Relaxed surfaces of Ba2Cu2ThSe5 (C2/m)

Miller indices refer to the conventional cell with roughly a = 14.1 Å, b = 4.3 Å, c = 9.8 Å, beta = 116.0°. A slab's termination, or an adsorbate's site, needn't be the most stable one. Unless it was free, the lattice is the bulk crystal's, which may come from another functional.

A (10-1) slab (6 Ba, 6 Cu, 15 Se and 3 Th atoms), relaxed in r2SCAN:
30
Lattice="4.2809 0 0 0 13.3256 0 0 0 29.7481" pbc="T T F"
Cu 0 6.616 8.278
Se 0 4.195 8.496
Se 2.14 7.716 8.561
Se 2.14 11.96 9.97
Th 2.14 5.229 10.151
Ba 0 0.962 10.269
Ba 0 9.569 10.375
Se 2.14 2.859 11.809
Se 0 6.365 11.904
Cu 0 3.973 12.448
Cu 2.14 11.939 12.403
Se 2.14 9.561 13.134
Se 0 13.001 13.299
Ba 2.14 6.31 14.683
Se 0 3.94 14.874
Th 0 10.603 14.874
Ba 2.14 1.569 15.065
Se 0 8.205 16.449
Se 2.14 11.644 16.614
Cu 0 3.906 17.3
Cu 2.14 9.266 17.345
Se 0 1.514 17.845
Se 2.14 5.02 17.939
Ba 0 11.637 19.373
Ba 0 6.918 19.479
Th 2.14 2.65 19.597
Se 2.14 9.245 19.778
Se 2.14 0.163 21.187
Se 0 3.684 21.252
Cu 0 1.263 21.47

A (31-1) slab (8 Ba, 8 Cu, 20 Se and 4 Th atoms), relaxed in r2SCAN:
40
Lattice="9.5477 0 0 3.5712 8.8753 0 0 0 27.6146" pbc="T T F"
Cu 2.76 0.154 8.616
Se 3.719 2.3 8.607
Ba 4.939 5.291 8.683
Se 7.563 7.049 8.737
Se 3.997 8.736 8.876
Th 10.459 2.641 9.241
Se 11.053 5.543 9.353
Ba 6.464 0.047 9.482
Se 7.684 3.261 9.451
Cu 8.71 5.425 10.181
Cu 3.673 2.746 11.045
Ba 5.968 7.933 11.702
Se 4.728 4.883 11.843
Se 1.404 2.517 12.04
Se 4.922 0.958 12.149
Th 11.454 5.449 12.23
Se 11.984 8.325 12.477
Se 8.639 5.951 12.624
Ba 7.417 2.864 12.726
Cu 9.702 8.079 13.349
Cu 4.644 5.477 14.265
Ba 3.357 1.816 14.888
Se 5.707 7.604 14.99
Se 2.363 5.231 15.138
Th 12.44 8.106 15.385
Se 5.853 3.722 15.465
Se 9.371 2.163 15.575
Se 9.618 8.672 15.772
Ba 8.379 5.622 15.913
Cu 7.101 1.934 16.569
Cu 5.636 8.131 17.433
Ba 4.311 4.633 18.132
Se 3.091 1.419 18.164
Se 3.293 8.013 18.262
Th 9.864 2.039 18.374
Se 10.349 4.819 18.738
Se 6.783 6.506 18.877
Ba 9.407 8.265 18.931
Se 7.056 2.381 19.007
Cu 8.015 4.526 18.998
